Relaxed structures from a DFT study of an adlayer of (CH3)3CN on Si-terminated tetragonal MoSi2(112)

They can include metastable forms and reference structures, such as a clean host or a free molecule. Learned potentials proposed many of the starting structures, and made any amorphous part.

A slab (C28H63Mo32N7Si80), relaxed in rev-vdW-DF2 with the first 64 atoms held:
210
Lattice="12.8556 0 0 -0.0108 12.8556 0 0 0 27.5" pbc="T T F"
Si 0.033 0.033 6
Si 6.461 0.033 6
Si 3.244 3.247 6
Si 9.672 3.247 6
Si 0.028 6.461 6
Si 6.456 6.461 6
Si 3.239 9.675 6
Si 9.667 9.675 6
Si 4.03 0.817 6.673
Si 10.458 0.817 6.673
Si 0.814 4.031 6.673
Si 7.242 4.031 6.673
Si 4.025 7.245 6.673
Si 10.453 7.245 6.673
Si 0.808 10.459 6.673
Si 7.236 10.459 6.673
Mo 1.63 1.631 7.321
Mo 8.058 1.631 7.321
Mo 4.841 4.845 7.321
Mo 11.269 4.845 7.321
Mo 1.624 8.059 7.321
Mo 8.052 8.059 7.321
Mo 4.836 11.273 7.321
Mo 11.263 11.273 7.321
Si 5.657 2.445 7.968
Si 12.085 2.445 7.968
Si 2.44 5.659 7.968
Si 8.868 5.659 7.968
Si 5.652 8.873 7.968
Si 12.079 8.873 7.968
Si 2.435 12.087 7.968
Si 8.863 12.087 7.968
Si 0.015 0.015 8.641
Si 6.443 0.015 8.641
Si 3.226 3.229 8.641
Si 9.654 3.229 8.641
Si 0.01 6.443 8.641
Si 6.438 6.443 8.641
Si 3.221 9.657 8.641
Si 9.649 9.657 8.641
Mo 4.042 0.829 9.289
Mo 10.47 0.829 9.289
Mo 0.826 4.043 9.289
Mo 7.253 4.043 9.289
Mo 4.037 7.257 9.289
Mo 10.465 7.257 9.289
Mo 0.82 10.471 9.289
Mo 7.248 10.471 9.289
Si 1.642 1.643 9.937
Si 8.069 1.643 9.937
Si 4.853 4.857 9.937
Si 11.281 4.857 9.937
Si 1.636 8.071 9.937
Si 8.064 8.071 9.937
Si 4.847 11.285 9.937
Si 11.275 11.285 9.937
Si 5.639 2.427 10.609
Si 12.066 2.427 10.609
Si 2.422 5.641 10.609
Si 8.85 5.641 10.609
Si 5.633 8.855 10.609
Si 12.061 8.855 10.609
Si 2.417 12.069 10.609
Si 8.845 12.069 10.609
Mo 0.036 0.027 11.291
Mo 6.435 0.024 11.268
Mo 3.244 3.23 11.328
Mo 9.655 3.222 11.291
Mo 0.011 6.431 11.315
Mo 6.449 6.437 11.278
Mo 3.221 9.654 11.321
Mo 9.658 9.682 11.302
Si 10.416 0.833 11.786
Si 7.263 10.426 11.815
Si 4.029 0.824 11.859
Si 0.806 4.038 11.89
Si 7.259 4.048 11.855
Si 4.036 7.232 11.873
Si 10.429 7.258 11.937
Si 0.786 10.464 11.905
Si 8.035 1.601 12.57
Si 4.857 4.802 12.639
Si 11.229 4.843 12.555
Si 1.621 8.032 12.648
Si 4.797 11.229 12.602
Si 1.621 1.594 12.66
Si 11.24 11.283 12.726
Si 8.058 8.05 12.753
Mo 12.042 8.898 13.132
Mo 8.774 12.11 13.131
Mo 5.688 2.408 13.2
Mo 12.015 2.412 13.154
Mo 2.431 5.637 13.174
Mo 8.842 5.58 13.192
Mo 5.665 8.829 13.162
Mo 2.434 12.057 13.224
Si 6.46 0.031 13.845
Si 12.808 0.051 13.868
Si 3.143 3.336 13.937
Si 6.533 6.451 13.901
Si 12.683 6.626 13.865
Si 3.16 9.699 13.947
Si 9.709 9.357 13.993
Si 10.513 0.66 14.165
Si 9.938 3.482 14.168
Si 7.061 10.564 14.21
Si 4.173 0.615 14.298
Si 0.85 3.776 14.339
Si 4.242 6.959 14.323
Si 7.507 3.709 14.382
Si 0.869 10.185 14.414
N 0.845 5.536 14.874
N 8.733 10.633 14.88
N 4.176 2.299 15.002
N 4.236 8.664 14.999
N 0.862 11.898 15.044
Si 9.999 7.138 15.15
N 8.767 3.051 15.497
H 10.915 11.825 15.821
H 4.529 11.086 15.884
H 4.761 4.669 15.998
H 1.222 7.901 16.041
H 8.644 0.315 16.093
H 0.626 1.454 16.235
H 6.136 10.479 16.178
H 2.934 0.255 16.336
H 6.254 3.793 16.325
H 3.116 6.29 16.343
H 6.559 8.003 16.328
C 8.967 11.014 16.314
H 6.321 1.405 16.396
H 2.776 4.571 16.4
C 1.013 5.787 16.359
C 4.598 8.979 16.436
H 10.927 10.143 16.398
C 4.481 2.546 16.469
H 11.169 2.883 16.522
C 5.104 10.413 16.531
C 10.454 11.124 16.534
C 0.996 12.187 16.541
C 5.203 3.887 16.628
H 12.428 7.42 16.551
H 2.951 11.366 16.649
H 7.198 12.258 16.611
H 12.06 0.526 16.743
H 2.284 2.611 16.749
C 0.645 7.224 16.688
N 10.291 7.322 16.749
C 8.293 12.317 16.697
H 4.888 0.436 16.822
H 0.411 3.744 16.765
H 11.932 4.925 16.811
C 2.446 5.536 16.774
H 12.817 10.243 16.817
C 0.285 0.629 16.879
H 9.738 5.204 16.866
C 5.651 7.995 16.949
H 2.498 9.353 16.893
C 2.455 12.3 16.898
C 5.377 1.413 16.953
C 9.038 3.136 16.968
H 7.991 5.021 17.009
H 5.255 6.967 16.966
H 8.856 8.966 16.986
C 0.13 4.766 17.072
H 10.36 1.442 17.171
C 10.416 2.538 17.242
H 7.334 9.857 17.175
C 8.416 9.935 17.233
C 3.197 2.525 17.349
C 8.956 4.604 17.339
C 3.366 8.858 17.34
C 0.45 11.023 17.413
H 3.105 7.814 17.522
H 5.09 10.784 17.568
H 10.652 11.484 17.552
H 7.861 1.417 17.727
H 5.193 4.22 17.678
H 0.911 7.447 17.733
H 8.533 12.498 17.755
H 0.471 0.9 17.931
H 3.134 1.596 17.921
C 8.07 2.457 17.95
H 2.536 5.555 17.872
H 5.586 1.53 18.024
H 7.13 3.008 18.034
H 8.101 7.126 18.008
H 5.929 8.26 17.981
H 1.259 10.543 17.977
H 2.573 12.478 17.979
H 3.206 3.344 18.077
H 0.248 4.82 18.162
C 10.288 7.41 18.212
H 12.579 11.387 18.15
H 10.754 2.793 18.26
H 3.573 9.324 18.316
H 8.65 10.192 18.275
H 9.011 4.721 18.428
H 12.01 8.75 18.382
H 10.464 9.611 18.446
H 10.887 5.298 18.657
C 10.974 8.699 18.739
H 12.189 6.497 18.817
C 8.83 7.336 18.796
H 8.549 2.497 18.941
C 11.118 6.32 18.953
H 8.544 8.277 19.286
H 8.743 6.543 19.552
H 10.998 8.668 19.841
H 10.909 6.418 20.029

A slab (C28H63Mo32N7Si80), relaxed in rev-vdW-DF2 with the first 64 atoms held:
210
Lattice="12.8556 0 0 -0.0108 12.8556 0 0 0 27.5" pbc="T T F"
Si 0.033 0.033 6
Si 6.461 0.033 6
Si 3.244 3.247 6
Si 9.672 3.247 6
Si 0.028 6.461 6
Si 6.456 6.461 6
Si 3.239 9.675 6
Si 9.667 9.675 6
Si 4.03 0.817 6.673
Si 10.458 0.817 6.673
Si 0.814 4.031 6.673
Si 7.242 4.031 6.673
Si 4.025 7.245 6.673
Si 10.453 7.245 6.673
Si 0.808 10.459 6.673
Si 7.236 10.459 6.673
Mo 1.63 1.631 7.321
Mo 8.058 1.631 7.321
Mo 4.841 4.845 7.321
Mo 11.269 4.845 7.321
Mo 1.624 8.059 7.321
Mo 8.052 8.059 7.321
Mo 4.836 11.273 7.321
Mo 11.263 11.273 7.321
Si 5.657 2.445 7.968
Si 12.085 2.445 7.968
Si 2.44 5.659 7.968
Si 8.868 5.659 7.968
Si 5.652 8.873 7.968
Si 12.079 8.873 7.968
Si 2.435 12.087 7.968
Si 8.863 12.087 7.968
Si 0.015 0.015 8.641
Si 6.443 0.015 8.641
Si 3.226 3.229 8.641
Si 9.654 3.229 8.641
Si 0.01 6.443 8.641
Si 6.438 6.443 8.641
Si 3.221 9.657 8.641
Si 9.649 9.657 8.641
Mo 4.042 0.829 9.289
Mo 10.47 0.829 9.289
Mo 0.826 4.043 9.289
Mo 7.253 4.043 9.289
Mo 4.037 7.257 9.289
Mo 10.465 7.257 9.289
Mo 0.82 10.471 9.289
Mo 7.248 10.471 9.289
Si 1.642 1.643 9.937
Si 8.069 1.643 9.937
Si 4.853 4.857 9.937
Si 11.281 4.857 9.937
Si 1.636 8.071 9.937
Si 8.064 8.071 9.937
Si 4.847 11.285 9.937
Si 11.275 11.285 9.937
Si 5.639 2.427 10.609
Si 12.066 2.427 10.609
Si 2.422 5.641 10.609
Si 8.85 5.641 10.609
Si 5.633 8.855 10.609
Si 12.061 8.855 10.609
Si 2.417 12.069 10.609
Si 8.845 12.069 10.609
Mo 0.022 0.031 11.28
Mo 6.452 0.015 11.269
Mo 3.226 3.228 11.324
Mo 9.664 3.241 11.271
Mo 0.014 6.435 11.31
Mo 6.45 6.449 11.287
Mo 3.236 9.653 11.323
Mo 9.647 9.666 11.26
Si 7.28 4.015 11.832
Si 7.223 10.49 11.787
Si 4.029 0.8 11.86
Si 10.429 0.803 11.85
Si 0.789 4.042 11.91
Si 10.446 7.246 11.902
Si 4.016 7.251 11.863
Si 0.786 10.46 11.886
Si 4.799 4.81 12.601
Si 8.075 8.007 12.629
Si 1.614 1.584 12.652
Si 8.038 1.602 12.733
Si 11.234 4.831 12.71
Si 1.62 8.033 12.656
Si 4.846 11.218 12.656
Si 11.236 11.29 12.724
Mo 12.039 2.431 13.136
Mo 12.049 8.87 13.124
Mo 5.638 2.411 13.159
Mo 2.421 5.645 13.194
Mo 5.655 8.798 13.172
Mo 2.445 12.044 13.186
Mo 8.844 5.679 13.254
Mo 8.791 12.03 13.253
Si 12.72 0.052 13.83
Si 9.682 2.995 13.819
Si 9.774 9.606 13.842
Si 6.477 0.023 13.867
Si 3.114 3.289 13.928
Si 6.486 6.452 13.891
Si 12.625 6.558 13.889
Si 3.173 9.738 13.97
Si 7.039 4.118 14.227
Si 7.481 10.071 14.15
Si 4.198 0.561 14.308
Si 4.18 7.014 14.319
Si 10.481 0.709 14.393
Si 0.837 3.818 14.43
Si 0.877 10.201 14.359
N 8.713 4.062 14.894
N 0.891 5.592 14.936
N 0.91 11.946 14.921
N 4.115 2.236 15.016
Si 10.212 7.299 14.997
N 4.241 8.702 15.029
N 9.445 12.775 15.427
H 4.654 4.637 15.94
H 1.54 8.063 15.866
H 4.856 11.106 15.882
H 0.992 1.513 16.09
H 10.86 4.889 16.099
H 6.662 7.982 16.238
H 6.403 10.337 16.249
H 8.689 1.88 16.335
H 10.87 3.123 16.302
H 6.11 3.732 16.302
H 3.316 6.325 16.312
H 10.394 10.471 16.251
H 3.081 0.031 16.381
H 6.163 1.352 16.413
C 8.914 4.036 16.385
C 1.164 6.001 16.38
H 12.698 7.724 16.359
C 4.723 8.986 16.448
H 8.649 10.226 16.372
C 1.023 12.227 16.404
H 12.269 0.824 16.476
C 4.364 2.531 16.486
H 2.808 4.652 16.472
C 0.899 7.484 16.545
C 5.345 10.377 16.542
H 2.871 11.149 16.523
H 7.102 12.313 16.469
C 5.072 3.873 16.605
C 10.403 4.06 16.643
H 7.147 5.288 16.598
N 10.396 7.341 16.618
C 0.483 0.76 16.704
H 12.075 11.081 16.72
H 2.208 2.924 16.804
C 2.579 5.665 16.784
H 8.677 6.142 16.828
C 9.499 10.766 16.817
C 2.463 12.107 16.848
C 9.253 12.26 16.782
H 5.367 6.935 16.886
C 5.77 7.96 16.881
H 7.301 2.735 17.04
C 8.384 2.733 16.956
C 8.158 5.2 17.012
H 0.706 10.167 17.025
H 4.796 0.479 17.13
C 5.284 1.46 17.053
H 0.28 4.14 17.122
C 0.228 11.152 17.138
H 12.091 5.591 17.212
H 2.682 9.426 17.16
C 3.076 2.525 17.337
C 0.253 5.224 17.322
C 7.814 12.462 17.29
H 8.37 8.681 17.529
C 3.577 8.882 17.47
H 5.074 4.244 17.643
H 1.132 7.776 17.579
H 3.298 7.842 17.646
H 5.314 10.749 17.577
H 7.674 0.598 17.718
H 10.275 1.15 17.668
H 2.829 1.516 17.667
H 10.608 4.167 17.715
H 11.46 9.457 17.738
C 10.201 0.068 17.817
H 0.615 1.012 17.768
H 11.193 12.501 17.786
H 2.696 5.733 17.877
H 6.083 8.197 17.909
H 9.593 10.434 17.855
H 2.548 12.178 17.945
H 8.782 2.604 17.974
C 10.253 7.651 18.037
H 5.611 1.744 18.066
H 8.046 5.034 18.095
H 7.594 11.724 18.078
H 3.233 3.135 18.239
H 0.16 11.369 18.217
H 0.573 5.388 18.363
C 8.806 8.129 18.361
H 3.917 9.302 18.429
C 11.3 8.696 18.497
H 8.156 7.269 18.564
H 12.264 8.206 18.688
H 9.79 12.744 18.829
H 9.786 5.64 18.867
H 11.5 6.106 19.032
C 10.47 6.475 19.035
H 8.795 8.767 19.26
H 10.988 9.182 19.436
H 10.27 6.867 20.046

A slab (C32H72Mo32N8Si80), relaxed in rev-vdW-DF2 with the first 64 atoms held:
224
Lattice="12.8556 0 0 -0.0108 12.8556 0 0 0 27.5" pbc="T T F"
Si 0.033 0.033 6
Si 6.461 0.033 6
Si 3.244 3.247 6
Si 9.672 3.247 6
Si 0.028 6.461 6
Si 6.456 6.461 6
Si 3.239 9.675 6
Si 9.667 9.675 6
Si 4.03 0.817 6.673
Si 10.458 0.817 6.673
Si 0.814 4.031 6.673
Si 7.242 4.031 6.673
Si 4.025 7.245 6.673
Si 10.453 7.245 6.673
Si 0.808 10.459 6.673
Si 7.236 10.459 6.673
Mo 1.63 1.631 7.321
Mo 8.058 1.631 7.321
Mo 4.841 4.845 7.321
Mo 11.269 4.845 7.321
Mo 1.624 8.059 7.321
Mo 8.052 8.059 7.321
Mo 4.836 11.273 7.321
Mo 11.263 11.273 7.321
Si 5.657 2.445 7.968
Si 12.085 2.445 7.968
Si 2.44 5.659 7.968
Si 8.868 5.659 7.968
Si 5.652 8.873 7.968
Si 12.079 8.873 7.968
Si 2.435 12.087 7.968
Si 8.863 12.087 7.968
Si 0.015 0.015 8.641
Si 6.443 0.015 8.641
Si 3.226 3.229 8.641
Si 9.654 3.229 8.641
Si 0.01 6.443 8.641
Si 6.438 6.443 8.641
Si 3.221 9.657 8.641
Si 9.649 9.657 8.641
Mo 4.042 0.829 9.289
Mo 10.47 0.829 9.289
Mo 0.826 4.043 9.289
Mo 7.253 4.043 9.289
Mo 4.037 7.257 9.289
Mo 10.465 7.257 9.289
Mo 0.82 10.471 9.289
Mo 7.248 10.471 9.289
Si 1.642 1.643 9.937
Si 8.069 1.643 9.937
Si 4.853 4.857 9.937
Si 11.281 4.857 9.937
Si 1.636 8.071 9.937
Si 8.064 8.071 9.937
Si 4.847 11.285 9.937
Si 11.275 11.285 9.937
Si 5.639 2.427 10.609
Si 12.066 2.427 10.609
Si 2.422 5.641 10.609
Si 8.85 5.641 10.609
Si 5.633 8.855 10.609
Si 12.061 8.855 10.609
Si 2.417 12.069 10.609
Si 8.845 12.069 10.609
Mo 0.015 0.011 11.313
Mo 6.452 0.023 11.275
Mo 3.242 3.224 11.31
Mo 9.659 3.227 11.284
Mo 0.024 6.473 11.28
Mo 6.423 6.471 11.258
Mo 3.234 9.653 11.289
Mo 9.679 9.672 11.322
Si 4.024 0.834 11.85
Si 7.26 4.028 11.838
Si 7.293 10.45 11.838
Si 10.445 0.806 11.905
Si 0.793 4.034 11.901
Si 4.031 7.226 11.927
Si 10.434 7.233 11.917
Si 0.774 10.475 11.863
Si 4.788 11.277 12.546
Si 4.789 4.829 12.62
Si 1.629 7.987 12.62
Si 1.624 1.594 12.664
Si 8.062 1.615 12.683
Si 11.232 4.847 12.723
Si 8.034 7.988 12.725
Si 11.224 11.289 12.754
Mo 12.068 2.442 13.144
Mo 8.782 5.624 13.089
Mo 2.448 12.06 13.143
Mo 5.659 2.403 13.176
Mo 2.396 5.576 13.157
Mo 5.586 8.864 13.243
Mo 8.832 12.094 13.236
Mo 12.03 8.847 13.304
Si 6.35 6.445 13.814
Si 12.62 6.455 13.838
Si 3.232 9.685 13.84
Si 6.482 0.072 13.85
Si 12.67 0.084 13.921
Si 9.717 3.002 13.868
Si 3.126 3.21 13.946
Si 9.586 9.322 13.901
Si 6.966 10.63 14.188
Si 4.178 0.613 14.32
Si 7.006 4.19 14.266
Si 0.986 10.21 14.27
Si 0.854 3.732 14.46
H 3.23 6.853 14.699
N 8.745 4.216 14.801
N 0.937 5.54 14.857
N 8.622 10.513 14.893
N 1.006 11.907 14.87
Si 10.393 0.871 15.046
N 4.231 2.288 15.086
H 3.699 5.193 15.309
H 11.011 5.425 15.444
C 3.202 6.129 15.562
H 8.84 6.805 15.618
Si 11.47 8.273 15.58
Si 5.068 8.76 15.551
H 1.45 8.098 15.708
H 1.743 1.352 15.978
H 6.798 1.86 16.044
C 1.769 5.995 16.047
H 11.078 3.78 16.131
H 5.559 4.486 16.156
C 9.12 4.72 16.17
C 10.634 4.778 16.249
H 3.529 12.093 16.2
H 3.839 6.64 16.299
H 7.329 8.73 16.271
C 1.315 12.116 16.329
H 7.422 6.069 16.418
C 8.524 6.093 16.399
C 8.54 10.544 16.405
H 7.776 12.566 16.428
H 0.053 1.007 16.461
C 4.736 2.468 16.536
C 1.39 7.374 16.535
H 6.48 11.32 16.549
H 5.724 0.55 16.594
C 1.107 0.734 16.628
H 2.802 10.526 16.569
N 10.612 1.112 16.654
C 5.981 1.61 16.735
H 10.651 10.238 16.696
C 2.699 11.609 16.737
H 1.953 3.979 16.829
H 9.013 8.491 16.793
H 0.491 10.183 16.823
C 7.513 11.584 16.842
H 10.123 11.951 16.777
C 5.002 3.922 16.918
C 8.147 9.151 16.867
H 12.169 11.524 16.869
H 8.911 2.756 16.991
H 0.396 7.391 16.978
C 9.859 10.918 17.017
H 7.436 3.754 17.075
H 4.067 4.448 17.122
N 11.185 7.946 17.114
N 4.691 8.798 17.088
C 0.343 11.241 17.097
C 8.524 3.761 17.179
C 1.595 4.965 17.157
H 10.957 5.215 17.194
H 2.124 7.697 17.277
H 0.531 4.856 17.407
H 8.877 6.468 17.365
H 3.562 0.893 17.495
C 3.741 1.965 17.587
H 2.787 2.495 17.55
H 1.352 0.959 17.674
H 6.336 1.725 17.769
H 2.828 11.78 17.818
H 5.585 3.941 17.851
H 7.828 9.171 17.913
H 7.519 11.66 17.938
H 12.227 2.733 18.027
C 10.638 1.243 18.111
H 2.148 5.256 18.065
H 9.78 10.824 18.11
H 8.417 1.429 18.154
H 8.756 4.064 18.211
H 0.518 11.324 18.176
H 10.629 3.452 18.288
C 11.258 2.601 18.532
H 5.178 6.526 18.478
H 6.655 7.516 18.468
C 4.791 8.668 18.522
H 4.182 2.145 18.581
H 12.725 6.233 18.631
C 11.273 7.888 18.576
H 12.586 0.385 18.705
H 0.391 8.838 18.693
H 11.25 12.047 18.69
C 9.238 1.055 18.768
H 2.708 9.269 18.847
H 6.429 10.097 18.807
C 11.521 0.23 18.892
C 5.644 7.436 18.886
H 2.976 7.502 18.947
H 11.873 9.962 18.857
H 4.809 10.823 18.859
H 11.043 5.728 18.955
H 9.156 7.406 18.994
H 9.04 12.844 18.954
C 11.782 6.527 19.101
C 12.239 8.962 19.109
H 9.548 9.139 19.146
C 5.4 9.94 19.145
C 3.405 8.486 19.179
C 9.928 8.124 19.301
H 11.432 2.611 19.62
H 9.207 1.568 19.743
H 11.347 0.408 19.965
H 5.724 7.323 19.979
H 11.96 6.608 20.184
H 12.309 8.891 20.206
H 5.407 9.864 20.243
H 3.5 8.55 20.274
H 10.091 7.99 20.382

A slab (C32H72Mo32N8Si80), relaxed in rev-vdW-DF2 with the first 64 atoms held:
224
Lattice="12.8556 0 0 -0.0108 12.8556 0 0 0 27.5" pbc="T T F"
Si 0.033 0.033 6
Si 6.461 0.033 6
Si 3.244 3.247 6
Si 9.672 3.247 6
Si 0.028 6.461 6
Si 6.456 6.461 6
Si 3.239 9.675 6
Si 9.667 9.675 6
Si 4.03 0.817 6.673
Si 10.458 0.817 6.673
Si 0.814 4.031 6.673
Si 7.242 4.031 6.673
Si 4.025 7.245 6.673
Si 10.453 7.245 6.673
Si 0.808 10.459 6.673
Si 7.236 10.459 6.673
Mo 1.63 1.631 7.321
Mo 8.058 1.631 7.321
Mo 4.841 4.845 7.321
Mo 11.269 4.845 7.321
Mo 1.624 8.059 7.321
Mo 8.052 8.059 7.321
Mo 4.836 11.273 7.321
Mo 11.263 11.273 7.321
Si 5.657 2.445 7.968
Si 12.085 2.445 7.968
Si 2.44 5.659 7.968
Si 8.868 5.659 7.968
Si 5.652 8.873 7.968
Si 12.079 8.873 7.968
Si 2.435 12.087 7.968
Si 8.863 12.087 7.968
Si 0.015 0.015 8.641
Si 6.443 0.015 8.641
Si 3.226 3.229 8.641
Si 9.654 3.229 8.641
Si 0.01 6.443 8.641
Si 6.438 6.443 8.641
Si 3.221 9.657 8.641
Si 9.649 9.657 8.641
Mo 4.042 0.829 9.289
Mo 10.47 0.829 9.289
Mo 0.826 4.043 9.289
Mo 7.253 4.043 9.289
Mo 4.037 7.257 9.289
Mo 10.465 7.257 9.289
Mo 0.82 10.471 9.289
Mo 7.248 10.471 9.289
Si 1.642 1.643 9.937
Si 8.069 1.643 9.937
Si 4.853 4.857 9.937
Si 11.281 4.857 9.937
Si 1.636 8.071 9.937
Si 8.064 8.071 9.937
Si 4.847 11.285 9.937
Si 11.275 11.285 9.937
Si 5.639 2.427 10.609
Si 12.066 2.427 10.609
Si 2.422 5.641 10.609
Si 8.85 5.641 10.609
Si 5.633 8.855 10.609
Si 12.061 8.855 10.609
Si 2.417 12.069 10.609
Si 8.845 12.069 10.609
Mo 6.457 0.033 11.238
Mo 0.013 0 11.302
Mo 3.241 3.236 11.255
Mo 9.667 3.251 11.277
Mo 0.009 6.442 11.296
Mo 6.451 6.438 11.328
Mo 3.224 9.661 11.255
Mo 9.636 9.658 11.328
Si 0.81 4.044 11.842
Si 7.239 4.05 11.847
Si 7.245 10.453 11.825
Si 4.033 0.817 11.887
Si 10.458 0.82 11.919
Si 4.02 7.243 11.911
Si 10.442 7.237 11.946
Si 0.796 10.466 11.866
Si 1.654 1.587 12.607
Si 8.085 1.592 12.608
Si 1.633 8.033 12.638
Si 4.774 11.317 12.611
Si 4.785 4.833 12.653
Si 11.216 4.816 12.666
Si 8.018 8.043 12.699
Si 11.228 11.254 12.687
Mo 5.636 2.393 13.109
Mo 12.079 2.416 13.109
Mo 5.594 8.868 13.123
Mo 2.43 5.666 13.195
Mo 12.059 8.853 13.156
Mo 2.435 12.08 13.176
Mo 8.832 12.106 13.21
Mo 8.849 5.64 13.286
Si 6.457 0.123 13.83
Si 12.735 6.536 13.833
Si 12.756 0.141 13.865
Si 3.336 3.242 13.857
Si 9.737 3.21 13.895
Si 6.31 6.574 13.894
Si 9.734 9.565 13.917
Si 3.285 9.717 13.851
Si 1.009 3.685 14.197
Si 7.375 3.695 14.205
Si 6.862 10.661 14.156
Si 0.954 10.174 14.262
Si 4.056 0.769 14.752
N 0.868 5.383 14.789
N 8.544 10.585 14.827
N 7.171 5.356 14.9
Si 3.735 7.446 14.92
N 0.91 11.89 14.851
Si 10.138 0.878 14.976
Si 10.228 7.073 15.17
H 5.473 3.633 16.113
H 6.66 9.225 16.129
H 12.607 3.526 16.239
H 8.263 8.462 16.228
H 1.817 1.175 16.261
H 4.868 5.296 16.342
C 0.824 5.405 16.281
C 8.348 10.574 16.322
C 1.081 11.986 16.345
N 4.17 0.872 16.36
H 11.542 4.945 16.38
C 7.011 5.177 16.404
H 12.561 7.229 16.409
H 1.494 7.434 16.392
H 2.327 10.217 16.371
H 6.416 11.633 16.39
H 3.262 11.743 16.387
H 0.042 1.003 16.532
H 8.116 3.265 16.503
H 2.166 3.722 16.492
N 3.698 7.627 16.532
H 12.719 10.204 16.535
H 7.86 12.694 16.519
N 10.301 0.818 16.588
H 2.971 5.325 16.582
C 7.649 9.277 16.607
C 12.513 4.529 16.686
C 5.636 4.575 16.652
H 9.11 4.739 16.708
C 0.661 6.819 16.749
H 6.32 7.178 16.725
H 10.319 9.805 16.689
C 2.351 11.254 16.747
H 11.84 11.74 16.708
C 1.037 0.591 16.763
C 2.072 4.761 16.848
N 10.286 7.218 16.789
H 10.126 11.6 16.801
C 7.449 11.711 16.78
C 8.133 4.284 16.929
C 12.77 11.225 16.949
H 6.318 2.047 17.011
H 8.091 6.898 16.997
C 9.674 10.631 17.016
C 7.088 6.494 17.109
H 4.66 9.926 17.383
H 10.552 3.263 17.54
H 3.82 3.274 17.648
C 4.446 1.192 17.735
H 5.52 4.393 17.728
H 7.508 9.154 17.682
H 1.198 0.674 17.848
H 12.522 4.401 17.767
H 0.663 6.836 17.84
H 12.303 8.646 17.768
H 1.727 9.005 17.797
H 2.389 11.187 17.838
C 5.934 1.529 17.896
H 1.985 4.716 17.943
C 3.733 8.022 17.933
H 7.362 11.63 17.874
H 6.496 0.605 18.017
C 10.347 1.165 18.007
H 8.286 1.828 17.961
H 12.073 2.44 17.968
H 8.028 4.176 18.02
H 0.017 11.143 18.038
H 5.776 8.716 18.055
C 4.775 9.136 18.14
H 9.522 10.55 18.101
H 2.54 2.177 18.201
C 3.615 2.384 18.241
C 11.009 2.521 18.202
H 6.905 6.338 18.181
C 10.533 7.402 18.234
H 4.63 11.955 18.38
C 2.382 8.534 18.53
C 8.938 1.237 18.603
H 10.365 5.24 18.573
H 5.101 6.436 18.624
C 11.587 8.495 18.573
C 4.18 0.032 18.726
H 8.508 0.238 18.726
H 12.202 0.199 18.707
H 12.032 5.86 18.713
H 8.805 8.698 18.728
H 6.114 2.149 18.789
H 3.378 6.045 18.814
H 11.113 9.458 18.786
C 11.131 0.194 18.924
C 10.982 6.082 18.905
C 4.121 6.85 18.866
H 10.747 12.022 18.879
H 3.097 12.721 18.889
H 1.827 7.718 19.006
H 8.556 6.978 19.14
C 9.29 7.789 19.078
H 4.684 9.585 19.141
H 10.913 2.865 19.245
H 3.882 2.598 19.289
H 2.597 9.273 19.317
H 12.147 8.204 19.477
H 8.973 1.71 19.598
H 4.625 0.297 19.699
H 4.151 7.217 19.905
H 11.003 0.55 19.959
H 10.868 6.182 19.995
H 9.65 7.985 20.099
